Relaxed point defects in Ag2MgGeTe4 (I-42m)

Each is one defect in a periodic cell, named by the atoms that it adds and removes. Nearby atoms may have rearranged, and its site needn't be the most stable one. Unless it was free, the lattice is the bulk crystal's, which may come from another functional.

Na in place of one Mg atom (Ag32Ge16Mg15NaTe64, charge -1), relaxed in r2SCAN+rVV10:
128
Lattice="0 -12.6287 -12.6226 -12.6287 0 -12.6226 12.6287 0 -12.6226" pbc="T T T"
Te 1.491 -11.146 -33.137
Te -1.487 -11.141 -30.024
Te 4.823 -11.144 -30.02
Te 1.489 -7.808 -30.023
Ag 9.443 -12.592 -28.37
Ag 0.005 -9.476 -28.415
Ag 6.314 -9.487 -28.409
Ag 3.142 -6.313 -28.409
Ag 0.033 -3.18 -28.363
Te -4.639 -10.964 -26.809
Te 1.665 -10.967 -26.802
Te 7.97 -10.927 -26.763
Te -1.668 -7.994 -26.813
Te 4.622 -8.007 -26.829
Te 1.699 -4.663 -26.766
Ge -3.153 -9.477 -25.251
Mg -0.003 -6.321 -25.252
Ge 3.151 -9.478 -25.243
Ge 9.414 -9.415 -25.171
Mg -6.313 -6.319 -25.178
Ge 3.205 -3.218 -25.171
Te -1.665 -10.964 -23.691
Te 4.641 -10.962 -23.685
Te -7.968 -10.93 -23.73
Te -4.622 -8.007 -23.663
Te 1.665 -7.991 -23.686
Te 7.904 -7.902 -23.683
Te -1.704 -4.659 -23.735
Te 4.719 -4.728 -23.68
Te 10.843 -10.841 -23.601
Te 1.77 -1.774 -23.622
Ag -9.45 -12.602 -22.133
Ag -3.155 -12.627 -22.079
Ag -6.314 -9.489 -22.079
Ag -0.004 -9.475 -22.076
Ag 6.312 -9.468 -22.077
Ag -9.474 -6.311 -22.075
Ag -3.141 -6.312 -22.082
Ag 3.156 -6.325 -22.073
Ag 9.471 -6.31 -22.075
Ag -0.033 -3.182 -22.132
Ag 6.317 -3.166 -22.074
Ag -6.308 -3.141 -22.076
Te 7.806 -11.167 -20.518
Te -4.819 -11.143 -20.47
Te 1.488 -11.141 -20.469
Te -7.799 -7.806 -20.49
Te -1.489 -7.808 -20.471
Te 4.812 -7.82 -20.461
Te 11.165 -7.809 -20.518
Te -4.826 -4.831 -20.491
Te 1.466 -4.827 -20.514
Te 7.819 -4.815 -20.459
Te -1.487 -1.496 -20.51
Te 4.823 -1.47 -20.516
Mg -9.478 -9.483 -18.954
Mg 9.482 -9.484 -18.993
Mg 3.152 -3.154 -18.988
Ge 0.001 -0.003 -18.956
Ge 6.313 -12.613 -18.935
Mg -3.148 -9.482 -18.915
Mg 3.151 -9.48 -18.89
Ge -6.314 -6.317 -18.932
Ge 0.015 -6.316 -18.934
Ge 6.314 -6.316 -18.937
Ge 12.612 -6.316 -18.937
Mg -9.477 -3.154 -18.918
Mg -3.151 -3.155 -18.947
Mg 9.479 -3.153 -18.892
Ge 6.313 -0.019 -18.937
Te 4.827 -11.161 -17.356
Te -1.483 -11.139 -17.352
Te -4.826 -7.803 -17.375
Te 1.47 -7.803 -17.357
Te 7.823 -7.819 -17.42
Te -7.799 -4.83 -17.374
Te -1.486 -4.826 -17.391
Te 4.812 -4.815 -17.413
Te 11.163 -4.826 -17.36
Te -4.823 -1.487 -17.394
Te 1.492 -1.491 -17.402
Te 7.802 -1.471 -17.361
Ag 6.332 -9.47 -15.801
Ag -3.141 -6.321 -15.781
Ag 3.163 -6.311 -15.79
Ag 9.473 -6.324 -15.801
Ag -0.001 -3.153 -15.791
Ag 6.306 -3.162 -15.796
Ag -6.318 -3.142 -15.782
Ag -3.15 -0.003 -15.79
Ag 3.155 0.001 -15.789
Ag -0.017 -9.454 -15.734
Ag -9.449 -0.03 -15.737
Te 10.842 -1.783 -14.263
Te 1.774 -10.864 -14.235
Te 4.728 -7.913 -14.199
Te 7.904 -4.732 -14.201
Te -4.622 -4.625 -14.207
Te 1.67 -4.641 -14.188
Te -1.661 -1.666 -14.176
Te 4.643 -1.669 -14.186
Te -1.697 -7.978 -14.142
Te -7.976 -1.707 -14.137
Ge 3.219 -9.418 -12.699
Mg -6.317 -6.314 -12.704
Ge 9.411 -3.22 -12.706
Mg 0.004 -6.317 -12.627
Ge -3.153 -3.154 -12.62
Ge 3.155 -3.154 -12.627
Mg -6.313 -0.007 -12.627
Mg 0.002 -0.001 -12.623
Mg 6.316 -0.002 -12.624
Na 12.595 -0.001 -12.621
Te 1.714 -7.968 -11.107
Te -1.665 -4.641 -11.064
Te -4.64 -1.671 -11.058
Te 1.668 -1.666 -11.067
Te 7.976 -1.708 -11.11
Te 4.632 -4.622 -11.043
Ag 0.048 -9.446 -9.507
Ag 0.002 -3.154 -9.455
Ag 3.154 0 -9.454
Ag 9.452 -0.044 -9.503
Te 1.488 -4.823 -7.851
Te -1.488 -1.489 -7.848
Te 4.821 -1.489 -7.85
Ge 0 -0.002 -6.29
Te 1.491 -1.49 -4.733

One interstitial H atom (Ag12Ge6HMg6Te24, charge +1), loosely relaxed in r2SCAN+rVV10:
49
Lattice="3.1572 -9.4715 -6.3113 3.1572 9.4715 -6.3113 9.4715 -3.1572 6.3113" pbc="T T T"
Ag 6.321 -3.151 -9.42
H 8.708 0.434 -8.365
Te 7.806 -4.828 -7.853
Te 4.869 4.753 -7.865
Te 4.811 -1.5 -7.848
Te 11.085 -1.503 -7.777
Te 7.669 1.64 -7.671
Ge 6.295 -6.307 -6.323
Ge 12.618 0.026 -6.285
Mg 3.147 3.177 -6.262
Ge 6.304 6.305 -6.32
Mg 9.42 -3.2 -6.234
Ge 6.21 -0.083 -6.173
Te 7.886 -7.681 -4.758
Te 4.859 -4.793 -4.755
Te 14.069 -1.525 -4.764
Te 4.766 7.785 -4.793
Te 11.16 -4.806 -4.72
Te 7.808 -1.473 -4.676
Te 4.807 1.5 -4.679
Te 11.159 1.483 -4.692
Te 7.773 4.846 -4.722
Ag 6.686 -9.735 -3.52
Ag 3.155 -6.322 -3.293
Ag 9.54 -6.267 -3.056
Ag 6.308 -3.15 -3.094
Ag 12.608 -3.139 -3.085
Ag 3.132 -0.023 -3.116
Ag 9.493 0.009 -3.085
Ag 12.667 3.136 -3.078
Ag 6.338 3.154 -3.104
Ag 9.414 6.341 -3.108
Te 1.654 1.67 -1.551
Te 10.938 4.639 -1.567
Te 10.974 -8.021 -1.54
Te 8.003 -4.618 -1.521
Te 4.645 -1.656 -1.513
Te 10.962 -1.659 -1.483
Te 7.989 1.666 -1.517
Mg 12.598 -6.328 0.027
Mg 6.328 0.007 0.041
Ge 9.465 3.178 0.023
Mg 6.432 -6.207 0.146
Ge 9.469 -3.142 0.063
Te 10.951 -4.66 1.589
Te 7.965 -1.674 1.605
Te 10.964 1.71 1.582
Ag 9.495 0.002 3.134
Mg 9.434 -3.144 6.275

One interstitial H atom (Ag12Ge6HMg6Te24, charge -1), loosely relaxed in r2SCAN+rVV10:
49
Lattice="3.1572 -9.4715 -6.3113 3.1572 9.4715 -6.3113 9.4715 -3.1572 6.3113" pbc="T T T"
Ag 6.385 -3.13 -9.537
Te 4.915 -1.462 -7.904
Te 7.857 1.536 -7.851
Te 7.826 -4.767 -7.846
Te 11.11 -1.47 -7.784
Te 4.851 4.819 -7.825
Mg 3.231 -3.146 -6.38
Ge 6.289 -6.257 -6.309
Ge 6.36 0.037 -6.305
Mg 3.169 3.144 -6.315
Mg 9.462 -3.131 -6.23
Te 7.833 -7.81 -4.85
Te 4.814 -4.759 -4.774
Te 14.172 -1.455 -4.779
Te 7.847 4.865 -4.776
Te 4.885 7.875 -4.789
Te 11.199 -4.792 -4.746
Te 7.812 -1.437 -4.697
Te 4.857 1.504 -4.745
Te 11.165 1.506 -4.738
Ag 3.19 -6.279 -3.152
Ag 9.501 -6.341 -3.238
Ag 3.148 -0.004 -3.178
Ag 6.31 3.233 -3.171
Ag 6.377 -9.424 -3.14
Ag 6.424 -3.238 -3.13
Ag 12.693 -3.114 -3.149
Ag 9.59 -0.058 -3.1
Ag 9.446 6.363 -3.101
Te 8.079 1.755 -1.66
Te 4.672 -1.705 -1.642
Te 1.684 1.734 -1.642
Te 11.046 4.714 -1.607
Te 10.982 -7.95 -1.548
Te 8.112 -4.675 -1.538
Te 11.017 -1.724 -1.481
Mg 6.244 0.152 -0.247
Mg 0.068 0.075 -0.051
Ge 9.502 -9.427 0.01
Mg 6.399 -6.258 -0.024
Ge 3.201 -3.118 -0.016
Ge 9.523 3.24 -0.047
Ge 9.458 -3.124 0.212
Te 11.102 -4.759 1.523
Te 10.988 1.722 1.511
Te 7.651 -1.342 1.567
H 6.412 -0.085 1.965
Ag 9.463 0.061 3.088
Ag 9.549 -6.319 3.154

One interstitial H atom (Ag12Ge6HMg6Te24, atomic moments summing to 0.6 μB), loosely relaxed in r2SCAN+rVV10:
49
Lattice="3.1572 -9.4715 -6.3113 3.1572 9.4715 -6.3113 9.4715 -3.1572 6.3113" pbc="T T T"
Ag 6.304 -3.152 -9.421
H 8.692 0.465 -8.374
Te 7.803 -4.816 -7.851
Te 4.858 4.753 -7.868
Te 4.764 -1.539 -7.846
Te 11.061 -1.515 -7.779
Te 7.706 1.702 -7.669
Ge 6.288 -6.304 -6.325
Ge 12.619 0.018 -6.289
Mg 3.162 3.171 -6.262
Ge 6.309 6.303 -6.318
Mg 9.412 -3.203 -6.231
Ge 6.219 -0.084 -6.185
Te 7.897 -7.689 -4.771
Te 4.855 -4.78 -4.753
Te 14.083 -1.536 -4.757
Te 4.759 7.787 -4.788
Te 11.145 -4.797 -4.729
Te 7.838 -1.51 -4.665
Te 4.789 1.523 -4.68
Te 11.152 1.48 -4.682
Te 7.787 4.828 -4.725
Ag 6.678 -9.727 -3.523
Ag 3.157 -6.314 -3.292
Ag 9.539 -6.269 -3.058
Ag 6.317 -3.156 -3.086
Ag 12.608 -3.15 -3.089
Ag 3.139 -0.018 -3.116
Ag 9.488 -0.002 -3.08
Ag 12.662 3.14 -3.084
Ag 6.33 3.159 -3.104
Ag 9.409 6.343 -3.106
Te 10.944 4.649 -1.563
Te 10.99 -8.005 -1.537
Te 7.996 -4.635 -1.511
Te 10.983 -1.651 -1.482
Te 4.659 -1.647 -1.516
Te 1.64 1.658 -1.547
Te 7.984 1.665 -1.523
Mg 12.592 -6.33 0.033
Mg 6.333 0.009 0.032
Ge 9.465 3.177 0.026
Mg 12.592 6.324 -0.024
Ge 9.474 -3.137 0.056
Mg 6.447 -6.217 0.152
Te 10.955 -4.658 1.594
Te 7.956 -1.665 1.602
Te 10.977 1.688 1.566
Ag 9.495 0.004 3.134
